Relaxed structures from a DFT study of C on N's site in Al7BN8 (Cm)

They can include metastable forms and reference structures, such as a clean host or a free molecule. Learned potentials proposed many of the starting structures, and made any amorphous part.

A periodic cell (Al42B6CN47, charge +4, atomic moments summing to 0.6 μB), relaxed in r2SCAN:
96
Lattice="9.7657 0 0.0055 4.8829 -9.1373 0.0027 -0.0177 0 -10.5579" pbc="T T T"
Al 4.835 -3.057 -10.546
N 8.001 -3.044 -10.549
Al 9.873 -3.019 -10.531
N 3.112 -0.022 -10.522
Al 12.071 -7.655 -9.935
Al 8.044 -7.546 -9.76
N 10.191 -7.566 -9.681
Al 7.352 -4.529 -9.661
Al 7.317 -1.603 -9.652
Al 2.459 -4.594 -9.619
N 5.452 -4.596 -9.611
N 10.368 -4.555 -9.619
N 5.453 -1.574 -9.615
Al 2.465 -1.478 -9.602
N 10.343 -1.432 -9.606
C 4.506 -7.834 -8.887
N 13.153 -8.027 -8.343
N 7.897 -7.348 -7.96
Al 9.813 -4.487 -7.868
Al 9.829 -7.53 -7.803
Al 4.964 -4.613 -7.817
N 7.928 -4.305 -7.828
N 7.899 -1.667 -7.815
Al 9.798 -1.561 -7.839
Al 4.982 -1.514 -7.831
N 3.021 -4.725 -7.734
N 3.065 -1.44 -7.712
Al 6.075 -7.712 -7.637
N 10.444 -9.065 -7.033
N 5.63 -6.092 -6.956
N 10.623 -6.009 -6.98
N 5.697 -3.05 -7.011
B 7.339 -3.02 -7.009
N 10.439 -3.037 -6.976
Al 7.396 -0.089 -7.003
Al 7.467 -5.813 -6.927
Al 2.501 -3.072 -6.925
N 0.972 -0.2 -6.875
B 12.088 -5.676 -6.75
B 2.426 -0.52 -6.677
N 12.725 -6.037 -5.42
N 7.864 -3.039 -5.415
N 3.022 -0.085 -5.363
N 12.9 -9.107 -5.303
Al 4.887 -6.088 -5.276
Al 9.757 -3.038 -5.258
Al 4.922 -0.011 -5.276
N 8.038 -6.077 -5.232
Al 9.888 -6.068 -5.195
N 3.139 -3.046 -5.219
Al 5.02 -3.05 -5.247
Al 0.106 -0.014 -5.194
N 5.498 -7.589 -4.369
Al 7.381 -7.583 -4.363
N 10.367 -7.638 -4.374
Al 12.234 -7.636 -4.386
N 5.491 -4.601 -4.351
N 5.508 -1.503 -4.368
Al 7.378 -1.495 -4.39
Al 7.37 -4.58 -4.348
Al 2.495 -4.492 -4.296
N 10.394 -4.521 -4.342
Al 2.49 -1.603 -4.268
N 10.379 -1.551 -4.319
N 12.792 -7.725 -2.564
Al 4.935 -7.617 -2.596
Al 9.819 -7.605 -2.599
Al 4.96 -4.54 -2.583
Al 9.82 -4.548 -2.588
Al 4.941 -1.555 -2.597
Al 9.821 -1.514 -2.569
N 7.906 -1.397 -2.559
N 7.907 -7.488 -2.52
N 7.905 -4.689 -2.529
N 3.049 -4.414 -2.486
N 3.025 -1.655 -2.461
N 10.43 -6.078 -1.769
Al 12.255 -6.071 -1.776
B 7.29 -0.067 -1.802
N 5.672 -0.01 -1.787
N 5.514 -9.109 -1.681
Al 7.359 -9.126 -1.689
N 5.693 -6.105 -1.716
B 7.353 -6.071 -1.749
B 2.442 -3.031 -1.69
N 5.532 -3.045 -1.691
Al 7.371 -3.043 -1.718
N 10.581 -3.03 -1.71
N 7.885 -6.03 -0.202
N 7.743 -0.067 -0.249
Al 4.899 -5.984 -0.063
Al 9.808 -5.945 -0.091
N 2.961 -3.043 -0.058
Al 9.596 -0.127 -0.081
N 12.825 -6.104 0.007
Al 5.015 -0.104 -0.048

A periodic cell (Al42B6CN47, charge -1), relaxed in r2SCAN:
96
Lattice="9.7657 0 0.0055 4.8829 -9.1373 0.0027 -0.0177 0 -10.5579" pbc="T T T"
Al 4.994 -6.097 -10.538
N 12.884 -6.093 -10.533
N 8.002 -3.046 -10.535
Al 9.878 -3.041 -10.536
N 3.124 0 -10.535
Al 5.005 0 -10.508
N 10.36 -7.56 -9.654
N 5.48 -1.577 -9.657
N 5.486 -7.643 -9.649
Al 7.367 -7.645 -9.644
Al 12.238 -7.579 -9.621
Al 2.483 -4.601 -9.645
N 5.486 -4.556 -9.64
N 10.369 -4.581 -9.637
Al 7.366 -4.538 -9.644
Al 7.358 -1.559 -9.624
Al 2.486 -1.494 -9.648
N 10.372 -1.495 -9.646
Al 4.967 -7.598 -7.861
Al 9.827 -7.627 -7.852
Al 4.954 -4.587 -7.858
Al 9.836 -4.551 -7.855
Al 4.946 -1.51 -7.856
Al 9.85 -1.54 -7.859
N 7.882 -7.727 -7.81
N 12.838 -7.459 -7.8
N 3.04 -4.689 -7.806
N 7.922 -4.451 -7.805
N 7.956 -1.675 -7.804
N 3.001 -1.413 -7.815
B 7.326 -9.135 -7.003
N 5.543 -6.091 -6.986
Al 7.381 -6.093 -6.983
N 10.591 -6.062 -7.019
B 12.223 -6.091 -7.004
N 5.712 -3.078 -7.024
Al 2.497 -3.045 -6.986
B 7.334 -3.048 -7.007
N 10.425 -3.046 -6.984
N 0.82 0 -7.02
C 5.545 0 -6.993
Al 7.39 0 -6.975
N 12.742 -6.092 -5.395
N 7.858 -3.045 -5.396
N 2.946 0 -5.38
Al 4.875 -6.092 -5.278
N 8.023 -6.092 -5.257
Al 9.906 -6.108 -5.262
N 3.141 -3.045 -5.26
Al 5.024 -3.03 -5.267
Al 9.757 -3.047 -5.276
Al 0.159 -0.001 -5.252
Al 4.874 0 -5.278
N 8.063 -0.001 -5.237
Al 12.251 -7.66 -4.372
N 5.504 -7.579 -4.351
Al 7.384 -7.58 -4.362
N 5.495 -4.591 -4.362
Al 7.376 -4.602 -4.372
Al 2.494 -4.535 -4.376
N 10.378 -4.546 -4.359
Al 2.501 -1.558 -4.364
Al 7.368 -1.478 -4.373
N 10.374 -7.632 -4.315
N 10.387 -1.56 -4.348
N 5.491 -1.507 -4.319
Al 4.955 -7.627 -2.582
Al 9.842 -7.601 -2.554
Al 4.957 -4.558 -2.587
Al 9.84 -4.58 -2.584
Al 4.96 -1.537 -2.559
Al 9.837 -1.511 -2.578
N 12.805 -7.741 -2.513
N 7.922 -7.486 -2.511
N 7.922 -4.696 -2.524
N 3.039 -4.444 -2.527
N 3.04 -1.651 -2.514
N 7.922 -1.397 -2.514
N 5.705 -6.092 -1.738
B 7.337 -6.093 -1.718
N 10.428 -6.079 -1.71
Al 12.266 -6.092 -1.7
N 5.546 -3.059 -1.713
B 2.455 -3.046 -1.721
Al 7.384 -3.046 -1.703
N 10.589 -3.046 -1.735
N 0.661 -0.001 -1.718
Al 2.503 0 -1.7
N 5.706 -0.001 -1.716
B 7.335 0 -1.708
N 7.864 -6.088 -0.126
N 2.982 -3.051 -0.129
N 7.862 0 -0.11
Al 9.764 -6.076 0.001
Al 4.881 -3.061 -0.003
Al 9.76 0 0.003

A periodic cell (Al42B6CN47, charge +1, atomic moments summing to 1.3 μB), relaxed in r2SCAN:
96
Lattice="9.7657 0 0.0055 4.8829 -9.1373 0.0027 -0.0177 0 -10.5579" pbc="T T T"
Al 5.006 -6.092 -10.539
N 12.897 -6.091 -10.53
N 8.016 -3.053 -10.536
Al 9.889 -3.049 -10.537
N 3.128 -0.003 -10.537
Al 7.364 -7.65 -9.663
N 10.373 -7.581 -9.669
Al 12.253 -7.583 -9.663
N 5.493 -1.566 -9.691
Al 7.372 -1.56 -9.669
Al 2.479 -1.494 -9.666
N 5.486 -7.642 -9.633
Al 2.484 -4.607 -9.649
N 10.37 -4.593 -9.627
N 5.486 -4.545 -9.634
Al 7.366 -4.536 -9.648
N 10.367 -1.497 -9.633
Al 4.931 -1.585 -7.96
Al 4.962 -7.608 -7.861
Al 9.809 -7.549 -7.934
Al 4.943 -4.594 -7.864
Al 9.824 -4.543 -7.859
Al 9.848 -1.534 -7.86
N 7.914 -7.753 -7.793
N 12.781 -7.494 -7.799
N 3.028 -4.702 -7.796
N 7.911 -4.445 -7.796
N 7.905 -1.658 -7.803
N 3.028 -1.393 -7.801
N 5.537 -6.098 -6.995
Al 7.377 -6.084 -6.968
N 10.585 -6.095 -7.01
B 12.217 -6.076 -6.981
Al 2.493 -3.054 -6.973
B 7.334 -3.056 -6.986
N 5.705 -3.04 -7.019
N 10.417 -3.043 -6.99
N 0.813 -0.001 -7.011
B 2.453 -0.003 -6.989
C 5.498 -0.018 -6.957
Al 7.487 -0.01 -6.967
N 7.851 -9.136 -5.39
N 12.74 -6.091 -5.4
N 7.858 -3.044 -5.404
Al 4.874 -6.09 -5.275
N 8.018 -6.092 -5.252
N 3.137 -3.041 -5.257
Al 5.01 -3.041 -5.251
Al 9.759 -3.043 -5.269
Al 5.028 -9.134 -5.24
Al 9.893 -6.086 -5.241
N 8.025 0 -5.232
Al 9.744 -9.118 -5.142
N 5.494 -7.583 -4.352
N 5.497 -4.595 -4.366
Al 7.377 -4.6 -4.362
Al 2.495 -4.533 -4.366
N 10.381 -4.536 -4.358
Al 2.49 -1.565 -4.355
N 10.377 -1.548 -4.35
Al 7.371 -7.569 -4.35
N 10.386 -7.61 -4.315
Al 12.263 -7.637 -4.346
N 5.503 -1.508 -4.333
Al 7.382 -1.498 -4.348
Al 4.957 -7.625 -2.571
Al 4.959 -4.563 -2.587
Al 9.842 -4.573 -2.58
Al 4.958 -1.543 -2.559
Al 9.841 -1.511 -2.569
N 12.809 -7.74 -2.51
Al 9.841 -7.588 -2.549
N 7.924 -7.487 -2.513
N 7.925 -4.699 -2.522
N 3.043 -4.443 -2.526
N 3.042 -1.651 -2.518
N 7.926 -1.399 -2.512
N 10.594 -9.135 -1.74
N 5.712 -6.091 -1.737
B 7.338 -6.091 -1.722
N 10.434 -6.075 -1.709
Al 12.273 -6.087 -1.698
B 2.455 -3.051 -1.725
N 5.551 -3.059 -1.723
Al 7.39 -3.053 -1.704
N 10.595 -3.043 -1.734
N 0.665 0.001 -1.715
Al 2.503 -0.001 -1.706
B 7.341 -0.001 -1.723
N 7.868 -6.092 -0.115
N 2.983 -3.052 -0.122
N 7.868 -0.002 -0.119
Al 9.764 -6.072 -0.009
Al 4.88 -3.07 -0.023
Al 0.001 0 -0.005
Al 5.02 -0.001 0.001

A periodic cell (Al42B6CN47, charge +3), relaxed in r2SCAN:
96
Lattice="9.7657 0 0.0055 4.8829 -9.1373 0.0027 -0.0177 0 -10.5579" pbc="T T T"
Al 4.966 -6.1 -10.514
N 8.009 -3.053 -10.526
Al 9.883 -3.026 -10.541
N 12.845 -6.141 -10.445
Al 7.413 -7.613 -9.804
N 5.514 -7.648 -9.654
Al 12.069 -7.648 -9.727
N 10.209 -7.515 -9.748
Al 7.335 -4.529 -9.656
Al 7.385 -1.567 -9.66
Al 2.49 -1.484 -9.671
Al 2.452 -4.604 -9.63
N 10.349 -4.572 -9.633
N 5.449 -4.546 -9.61
N 5.502 -1.524 -9.645
N 10.381 -1.481 -9.631
Al 9.679 -7.371 -7.997
N 11.924 -8.336 -7.878
Al 5.707 -7.675 -7.867
Al 9.799 -4.466 -7.879
Al 4.977 -1.601 -7.915
Al 9.881 -1.579 -7.879
N 7.786 -7.645 -7.85
Al 4.924 -4.611 -7.845
N 7.903 -4.462 -7.801
N 7.984 -1.87 -7.828
N 3.109 -1.362 -7.772
N 2.992 -4.685 -7.729
C 10.783 -8.786 -7.306
N 5.524 -6.111 -6.982
N 10.568 -5.961 -6.988
N 5.714 -3.059 -7.009
B 7.372 -3.134 -7.021
N 10.462 -3.03 -6.97
N 0.876 -0.104 -6.956
Al 7.378 -5.993 -6.919
Al 2.517 -2.992 -6.934
B 2.495 -0.129 -6.92
B 12.045 -5.652 -6.757
Al 7.583 -0.5 -6.773
N 12.705 -6.036 -5.418
N 7.881 -3.043 -5.388
N 3.06 -0.003 -5.436
Al 4.868 -6.087 -5.273
Al 9.788 -3.032 -5.253
Al 9.813 -9.134 -5.225
N 8.024 -6.074 -5.233
Al 9.878 -6.051 -5.218
Al 5.033 -3.058 -5.239
N 3.163 -3.037 -5.23
Al 0.179 -0.007 -5.2
N 8.079 -0.032 -5.152
N 5.507 -7.575 -4.361
Al 7.391 -7.564 -4.353
N 10.406 -7.627 -4.4
Al 12.274 -7.635 -4.355
N 5.534 -1.494 -4.371
N 5.494 -4.601 -4.35
Al 7.375 -4.59 -4.334
Al 2.498 -4.484 -4.286
N 10.396 -4.521 -4.339
Al 2.526 -1.562 -4.332
Al 7.409 -1.53 -4.261
N 10.422 -1.547 -4.326
Al 4.96 -7.613 -2.57
Al 9.845 -7.598 -2.584
Al 4.963 -4.554 -2.56
Al 9.836 -4.553 -2.578
Al 4.962 -1.534 -2.571
Al 9.863 -1.508 -2.55
N 12.808 -7.727 -2.516
N 7.931 -7.494 -2.533
N 7.915 -4.683 -2.518
N 3.053 -4.438 -2.472
N 3.057 -1.654 -2.512
N 7.943 -1.404 -2.474
N 10.602 -9.133 -1.758
N 10.437 -6.072 -1.758
N 5.544 -9.124 -1.711
N 5.689 -6.083 -1.721
B 7.319 -6.052 -1.726
Al 12.272 -6.092 -1.673
B 2.46 -3.053 -1.701
Al 7.388 -3.05 -1.682
N 5.552 -3.038 -1.706
N 10.605 -3.04 -1.721
Al 2.498 -0.006 -1.732
B 7.341 -0.01 -1.728
N 7.839 -6.038 -0.173
Al 9.721 -6.005 -0.085
N 2.985 -3.055 -0.087
N 7.849 -0.008 -0.121
Al 9.867 -9.135 -0.024
Al 14.639 -9.127 0.004
Al 4.875 -3.054 -0.001
N 3.135 -0.019 -0.01

A periodic cell (Al42B6CN47, charge +3, atomic moments summing to 1.2 μB), relaxed in r2SCAN:
96
Lattice="9.7657 0 0.0055 4.8829 -9.1373 0.0027 -0.0177 0 -10.5579" pbc="T T T"
Al 4.873 -9.128 -10.548
Al 4.979 -6.122 -10.5
N 8.01 -3.045 -10.536
Al 9.882 -3.035 -10.54
N 12.853 -6.164 -10.434
Al 7.454 -7.563 -9.857
Al 12.071 -7.69 -9.758
N 10.225 -7.526 -9.767
Al 7.34 -4.522 -9.663
Al 7.37 -1.563 -9.673
Al 2.484 -1.492 -9.664
N 5.484 -1.548 -9.663
N 5.55 -7.663 -9.635
N 5.453 -4.557 -9.614
N 10.346 -4.583 -9.625
Al 12.219 -4.626 -9.617
N 10.386 -1.492 -9.634
N 7.856 -7.349 -8.017
Al 9.712 -7.325 -8.011
Al 5.899 -7.68 -7.854
Al 9.797 -4.452 -7.873
Al 4.97 -1.58 -7.92
Al 9.885 -1.58 -7.888
N 11.676 -8.308 -7.849
Al 4.947 -4.622 -7.842
N 7.906 -4.357 -7.799
N 7.993 -1.776 -7.84
N 3.006 -4.715 -7.725
N 3.075 -1.417 -7.731
C 10.624 -8.929 -7.221
N 5.558 -6.119 -6.979
N 10.575 -5.947 -6.979
B 7.367 -3.088 -7.014
N 5.71 -3.043 -7.015
N 10.461 -3.026 -6.962
Al 7.41 -5.897 -6.938
Al 2.516 -3.062 -6.921
N 0.931 -0.138 -6.928
Al 7.588 -0.418 -6.791
B 12.052 -5.665 -6.749
B 2.419 -0.436 -6.746
N 12.708 -6.042 -5.415
N 7.874 -3.026 -5.399
N 3.032 -0.063 -5.41
Al 9.804 -9.108 -5.257
Al 4.877 -6.087 -5.284
N 8.024 -6.072 -5.241
Al 9.876 -6.053 -5.212
N 3.156 -3.053 -5.215
Al 5.03 -3.044 -5.247
Al 9.779 -3.033 -5.249
Al 0.178 -0.004 -5.177
N 8.077 -0.005 -5.168
N 5.502 -7.571 -4.357
Al 7.378 -7.562 -4.36
N 10.387 -7.621 -4.38
N 5.49 -4.594 -4.359
N 5.53 -1.474 -4.387
Al 12.255 -7.622 -4.347
Al 7.369 -4.582 -4.347
Al 2.501 -4.504 -4.275
N 10.399 -4.519 -4.342
Al 2.519 -1.603 -4.281
N 10.415 -1.552 -4.317
Al 7.403 -1.518 -4.28
Al 4.964 -7.615 -2.564
Al 9.842 -7.595 -2.581
Al 4.966 -4.557 -2.567
Al 9.837 -4.553 -2.583
Al 4.972 -1.533 -2.579
N 12.812 -7.731 -2.518
N 7.931 -7.499 -2.544
N 7.919 -4.672 -2.543
N 3.055 -4.446 -2.461
N 3.064 -1.665 -2.486
Al 9.855 -1.51 -2.543
N 7.939 -1.398 -2.49
N 10.604 -9.133 -1.76
N 10.445 -6.069 -1.762
N 5.545 -9.128 -1.706
N 5.687 -6.082 -1.722
Al 12.278 -6.101 -1.668
B 7.324 -6.034 -1.743
B 2.46 -3.065 -1.686
N 5.552 -3.041 -1.717
Al 7.387 -3.048 -1.695
N 10.604 -3.043 -1.717
Al 2.498 -0.007 -1.729
B 7.346 -0.012 -1.738
N 7.853 -6.006 -0.232
Al 9.731 -6.004 -0.096
N 2.983 -3.071 -0.076
N 7.865 -0.023 -0.136
Al 4.877 -3.068 -0.012
N 3.138 -0.022 -0.004
Al 4.983 -0.018 -0.032

A periodic cell (Al42B6CN47, atomic moments summing to 0.6 μB), relaxed in r2SCAN:
96
Lattice="9.7657 0 0.0055 4.8829 -9.1373 0.0027 -0.0177 0 -10.5579" pbc="T T T"
Al 5.009 -6.095 -10.539
N 12.899 -6.086 -10.536
N 8.009 -3.048 -10.532
Al 9.883 -3.044 -10.534
N 3.129 -0.004 -10.533
Al 5.005 -0.004 -10.528
N 10.379 -7.569 -9.663
Al 12.257 -7.576 -9.657
N 5.482 -1.573 -9.661
Al 2.479 -1.494 -9.65
Al 7.379 -7.652 -9.644
N 5.496 -7.642 -9.636
Al 2.487 -4.601 -9.648
N 5.488 -4.552 -9.634
N 10.372 -4.587 -9.631
Al 7.368 -4.538 -9.644
Al 7.359 -1.559 -9.648
N 10.363 -1.496 -9.633
Al 4.962 -7.602 -7.862
Al 9.881 -7.565 -7.886
Al 4.953 -4.598 -7.857
Al 9.83 -4.539 -7.856
Al 4.933 -1.582 -7.886
Al 9.834 -1.527 -7.854
N 7.938 -7.754 -7.791
N 12.809 -7.462 -7.809
N 3.037 -4.689 -7.801
N 7.919 -4.449 -7.8
N 7.899 -1.644 -7.796
N 3.009 -1.41 -7.806
N 5.7 -9.133 -7.014
Al 12.297 -9.098 -6.992
N 5.548 -6.103 -6.991
Al 7.389 -6.096 -6.975
N 10.595 -6.052 -7.009
B 12.222 -6.068 -6.996
N 5.705 -3.084 -7.012
B 7.322 -3.057 -6.99
Al 2.488 -3.047 -6.978
N 10.413 -3.035 -6.987
B 2.456 -0.01 -6.995
C 5.473 -0.028 -6.984
N 12.745 -6.09 -5.396
N 7.855 -3.047 -5.397
N 2.958 -0.004 -5.383
Al 5.016 -9.135 -5.254
N 12.893 -9.133 -5.252
Al 4.878 -6.095 -5.276
N 8.02 -6.094 -5.25
N 3.134 -3.044 -5.256
Al 5.013 -3.046 -5.253
Al 9.753 -3.044 -5.272
Al 9.898 -6.093 -5.25
Al 4.863 -0.011 -5.202
N 5.491 -7.588 -4.351
Al 7.373 -7.58 -4.357
Al 12.253 -7.642 -4.356
N 5.495 -4.601 -4.357
Al 7.375 -4.603 -4.364
Al 2.494 -4.535 -4.369
N 10.379 -4.537 -4.355
Al 2.487 -1.562 -4.359
Al 7.373 -1.493 -4.361
N 10.377 -7.627 -4.322
N 5.498 -1.518 -4.319
N 10.37 -1.547 -4.35
Al 4.954 -7.626 -2.574
Al 9.84 -7.596 -2.555
Al 4.957 -4.562 -2.582
Al 9.838 -4.576 -2.58
Al 4.956 -1.544 -2.555
Al 9.837 -1.51 -2.571
N 12.805 -7.74 -2.513
N 7.922 -7.49 -2.512
N 7.921 -4.698 -2.52
N 3.039 -4.443 -2.525
N 3.037 -1.652 -2.515
N 7.923 -1.398 -2.515
N 5.711 -6.093 -1.737
B 7.34 -6.095 -1.716
N 10.431 -6.078 -1.711
Al 12.27 -6.088 -1.7
N 5.547 -3.061 -1.711
Al 7.386 -3.05 -1.7
B 2.455 -3.047 -1.719
N 10.59 -3.044 -1.734
N 0.662 0.001 -1.715
Al 2.503 -0.002 -1.699
N 5.708 0 -1.729
B 7.336 -0.002 -1.716
N 7.87 -6.093 -0.117
N 2.982 -3.049 -0.123
N 7.869 -0.002 -0.116
Al 9.768 -6.075 -0.004
Al 4.88 -3.064 -0.005
Al 0.003 -0.001 0

A periodic cell (Al42B6CN47, charge +2, atomic moments summing to 0.6 μB), relaxed in r2SCAN:
96
Lattice="9.7657 0 0.0055 4.8829 -9.1373 0.0027 -0.0177 0 -10.5579" pbc="T T T"
Al 4.861 -9.123 -10.549
Al 4.969 -6.123 -10.498
N 8.001 -3.038 -10.527
Al 9.874 -3.029 -10.533
N 12.845 -6.165 -10.433
Al 7.468 -7.557 -9.85
N 10.203 -7.528 -9.788
Al 12.053 -7.678 -9.695
Al 7.337 -4.523 -9.655
Al 2.482 -1.487 -9.655
N 5.483 -1.547 -9.663
Al 7.368 -1.548 -9.653
N 5.552 -7.662 -9.649
N 5.451 -4.558 -9.617
N 10.343 -4.579 -9.629
Al 12.217 -4.627 -9.617
N 10.378 -1.487 -9.626
Al 9.726 -7.398 -8
N 7.849 -7.334 -8.031
N 11.841 -8.237 -7.864
Al 5.9 -7.674 -7.866
Al 9.793 -4.465 -7.871
Al 9.863 -1.578 -7.877
Al 5.002 -1.516 -7.901
Al 4.944 -4.614 -7.842
N 7.901 -4.358 -7.799
N 7.976 -1.799 -7.813
N 3.003 -4.716 -7.729
N 3.081 -1.417 -7.732
C 10.64 -8.89 -7.222
N 5.551 -6.116 -6.98
N 10.563 -5.945 -6.978
B 7.369 -3.081 -7.037
N 5.694 -3.041 -7.022
N 10.459 -3.027 -6.965
Al 7.411 -5.908 -6.948
Al 2.517 -3.062 -6.924
N 0.932 -0.14 -6.926
B 12.046 -5.679 -6.759
Al 7.54 -0.386 -6.801
B 2.42 -0.449 -6.743
N 12.709 -6.046 -5.412
N 7.877 -3.04 -5.376
N 3.055 -0.069 -5.42
Al 9.859 -9.108 -5.319
Al 4.876 -6.094 -5.286
Al 5.034 -3.045 -5.253
N 8.022 -6.077 -5.243
Al 9.876 -6.063 -5.219
N 3.155 -3.06 -5.217
Al 9.777 -3.035 -5.25
Al 0.168 -0.009 -5.182
N 8.081 -0.024 -5.154
N 5.514 -7.578 -4.361
Al 7.395 -7.578 -4.368
N 10.39 -7.625 -4.378
Al 12.258 -7.634 -4.355
N 5.484 -4.599 -4.357
N 5.522 -1.48 -4.381
Al 7.365 -4.59 -4.348
Al 2.495 -4.508 -4.28
N 10.393 -4.525 -4.34
Al 2.531 -1.6 -4.29
N 10.425 -1.555 -4.318
Al 7.397 -1.526 -4.284
Al 4.968 -7.614 -2.571
Al 9.845 -7.605 -2.586
N 7.937 -7.519 -2.551
Al 4.958 -4.554 -2.567
Al 9.834 -4.557 -2.582
Al 4.971 -1.534 -2.583
N 12.817 -7.722 -2.523
N 7.911 -4.672 -2.538
N 3.048 -4.446 -2.46
N 3.062 -1.668 -2.488
Al 9.853 -1.511 -2.547
N 7.937 -1.4 -2.486
N 10.441 -6.072 -1.767
N 5.725 -0.003 -1.763
N 5.541 -9.129 -1.709
N 5.686 -6.078 -1.722
Al 12.274 -6.109 -1.661
B 7.316 -6.009 -1.73
B 2.455 -3.069 -1.69
N 5.548 -3.043 -1.713
Al 7.383 -3.043 -1.687
N 10.601 -3.044 -1.714
Al 2.496 -0.011 -1.728
B 7.341 -0.022 -1.726
N 7.848 -5.995 -0.239
Al 9.729 -6.008 -0.095
N 2.978 -3.069 -0.072
N 7.855 -0.011 -0.131
Al 4.873 -3.062 -0.003
N 3.13 -0.026 -0.004
Al 4.982 -0.013 -0.029

A periodic cell (Al42B6CN47, charge +1), relaxed in r2SCAN:
96
Lattice="9.7657 0 0.0055 4.8829 -9.1373 0.0027 -0.0177 0 -10.5579" pbc="T T T"
Al 5.002 -6.07 -10.552
Al 9.75 -6.102 -10.55
N 7.998 -3.068 -10.55
N 12.892 -6.046 -10.533
Al 4.843 -3.029 -10.529
N 3.119 0 -10.503
Al 4.994 -0.011 -10.51
Al 7.444 -1.469 -9.846
N 5.507 -7.625 -9.69
Al 12.26 -7.547 -9.666
N 10.255 -1.512 -9.713
Al 7.386 -7.633 -9.626
N 10.384 -7.597 -9.627
Al 2.464 -4.566 -9.639
N 10.343 -4.605 -9.621
N 5.474 -4.535 -9.617
Al 7.346 -4.532 -9.633
N 5.538 -1.558 -9.642
Al 2.345 -1.426 -9.64
N 7.819 -1.308 -8.023
Al 4.988 -7.625 -7.933
Al 4.894 -4.615 -7.861
Al 9.665 -1.579 -7.937
N 7.986 -7.694 -7.762
Al 9.876 -7.648 -7.85
N 12.826 -7.362 -7.811
N 2.999 -4.583 -7.791
Al 9.825 -4.613 -7.845
Al 5.901 -1.586 -7.85
N 7.894 -4.497 -7.73
N 2.314 -1.089 -7.657
C 0.963 -0.154 -7.113
Al 12.337 -8.95 -6.974
N 5.537 -6.128 -7.004
N 10.603 -6.107 -6.999
B 12.22 -6.051 -6.982
N 10.28 -3.076 -7.008
Al 2.346 -2.964 -6.951
N 5.588 -0.015 -6.97
B 7.455 -8.935 -6.873
Al 7.372 -6.147 -6.935
N 5.783 -3.194 -6.932
B 7.257 -3.518 -6.733
N 12.755 -6.078 -5.4
N 7.848 -3.139 -5.37
N 7.927 -9.093 -5.337
Al 4.88 -6.123 -5.282
Al 9.753 -3.087 -5.261
N 3.114 -3.014 -5.282
Al 0.182 -0.079 -5.261
Al 4.923 -0.011 -5.26
N 8.059 -0.006 -5.263
N 8.017 -6.104 -5.22
Al 9.903 -6.111 -5.242
Al 4.975 -3.059 -5.224
N 5.515 -7.624 -4.38
Al 12.285 -7.64 -4.361
N 10.389 -4.566 -4.351
Al 2.498 -4.528 -4.371
N 5.509 -1.521 -4.354
Al 7.383 -1.503 -4.375
Al 7.394 -7.583 -4.313
N 10.409 -7.648 -4.345
Al 7.355 -4.662 -4.286
N 5.475 -4.616 -4.343
N 10.387 -1.605 -4.335
Al 2.502 -1.538 -4.347
Al 4.966 -7.628 -2.598
Al 9.854 -7.603 -2.567
Al 4.944 -4.556 -2.561
Al 9.851 -4.59 -2.575
Al 4.969 -1.534 -2.566
Al 9.839 -1.524 -2.571
N 12.813 -7.714 -2.54
N 7.935 -7.482 -2.485
N 7.93 -4.712 -2.493
N 3.037 -4.417 -2.519
N 3.049 -1.644 -2.512
N 7.925 -1.415 -2.539
Al 7.398 -9.135 -1.686
N 10.587 -9.132 -1.727
B 12.224 -9.083 -1.742
N 5.713 -6.091 -1.745
B 7.347 -6.1 -1.696
N 10.435 -6.093 -1.703
Al 12.272 -6.072 -1.701
Al 7.373 -3.064 -1.714
N 10.597 -3.057 -1.744
B 2.445 -3.029 -1.731
N 5.533 -3.049 -1.695
N 0.679 -0.001 -1.75
N 12.763 -9.056 -0.224
Al 4.883 -9.108 -0.051
N 7.871 -6.086 -0.092
N 2.959 -2.998 -0.065
Al 9.884 -3.081 -0.009
